Computed properties of GeSb4STe6 (P-3m1)

GeSb4STe6 was derived from GeBi4STe6 (P-3m1; itself a constructed crystal) by replacing Bi by In, then replacing In by Sb.

Structure relaxed by r2SCAN+rVV10 in the program VASP. Also run on that structure: the hybrid HSE06 (VASP). Relaxed separately: rev-vdW-DF2 (VASP).

Computing times, on virtual CPUs of a shared Intel Xeon server
Method | k-points | One run
r2SCAN+rVV10 (VASP) | 10×10×2 | 3.1 min on 12 CPUs
rev-vdW-DF2 (VASP) | 10×10×2 | 1.9 min on 8 CPUs
OFR2 (VASP) | 10×10×2 | 2.3 min on 4 CPUs
TPSS (VASP) | 10×10×2 | 25 min on 2 CPUs
HSE06 (VASP) | 5×5×1 | 6 min on 16 CPUs
One run is the wall time to compute the 12-atom cell from scratch, at fixed geometry with those k-points, plus any analysis of its bands, orbitals and charges, which differs between methods.

Spin-orbit coupling is left out of the properties listed below, though the crystal holds Sb and Te. The formation energy's elemental references include the S8 molecule.

data_GeSb4STe6
_symmetry_space_group_name_H-M 'P-3m1'
_symmetry_Int_Tables_number 164
_cell_length_a 4.221
_cell_length_b 4.221
_cell_length_c 23.768
_cell_angle_alpha 90
_cell_angle_beta 90
_cell_angle_gamma 120
loop_
_atom_site_label
_atom_site_fract_x
_atom_site_fract_y
_atom_site_fract_z
S1 0 0 0.5
Ge1 0 0 0
Te1 0 0 0.2291
Te2 0.6667 0.3333 0.3589
Te3 0.6667 0.3333 0.0712
Sb1 0.3333 0.6667 0.1566
Sb2 0.3333 0.6667 0.4316

Ge has 6 Te at 2.97 Å.

Method | Band gap (eV) | Formation energy (eV/atom) | Volume per atom (Å³)
r2SCAN+rVV10 | 0.29 | −0.147 | 30.56
HSE06 | 0.48 | n/a | n/a
rev-vdW-DF2 | 0.11 | −0.161 | 30.45